Relaxed surfaces of Sc3N (P6322)

Miller indices refer to the conventional cell with roughly a = 5.7 Å, c = 5.2 Å. A slab's termination, or an adsorbate's site, needn't be the most stable one. Unless it was free, the lattice is the bulk crystal's, which may come from another functional.

A (0001) slab (8 N and 24 Sc atoms, net moment 23.9 μB), relaxed in r2SCAN:
32
Lattice="5.5975 0 0 0 9.6952 0 0 0 25.5771" pbc="T T F"
Sc 1.811 6.58 8.842
Sc 4.586 8.018 8.846
Sc 1.914 9.613 8.811
Sc 4.774 1.678 8.861
Sc 1.79 3.218 8.863
Sc 4.768 4.804 8.873
N 5.587 6.466 9.979
N 0.017 3.246 10.112
N 2.788 8.079 10.08
Sc 0.837 4.915 11.415
Sc 3.839 6.542 11.409
Sc 0.936 7.976 11.406
Sc 3.598 0.002 11.464
Sc 0.982 1.718 11.487
Sc 3.787 3.122 11.465
N 2.787 1.621 12.738
N 0.012 6.469 12.839
Sc 4.798 4.849 14.113
Sc 1.817 6.565 14.09
Sc 4.61 7.969 14.112
Sc 1.961 0.067 14.162
Sc 4.557 1.694 14.168
Sc 1.863 3.128 14.171
N 0.011 3.231 15.497
N 2.782 8.094 15.465
N 2.81 1.618 15.598
Sc 0.988 1.733 16.735
Sc 3.81 3.17 16.731
Sc 3.623 6.525 16.716
Sc 1.009 8.066 16.714
Sc 3.628 9.651 16.704
Sc 0.885 4.766 16.766

A (0001) slab (4 N and 12 Sc atoms, net moment 7.9 μB), relaxed in r2SCAN with the first 8 atoms held:
16
Lattice="5.5975 0 0 -2.7988 4.8476 0 0 0 24.2424" pbc="T T F"
N 0 3.232 10.119
Sc 3.615 0 11.454
Sc 0.991 1.717 11.454
Sc -1.807 3.13 11.454
N 2.799 1.616 12.789
Sc 1.983 0 14.123
Sc -0.991 1.717 14.123
Sc 1.807 3.13 14.123
Sc -0.973 1.712 8.887
Sc 1.803 3.149 8.887
Sc -0.83 4.834 8.887
N 2.799 1.616 9.993
N 0 3.232 15.449
Sc 0.874 1.697 16.754
Sc -1.766 3.242 16.754
Sc 0.892 4.756 16.754
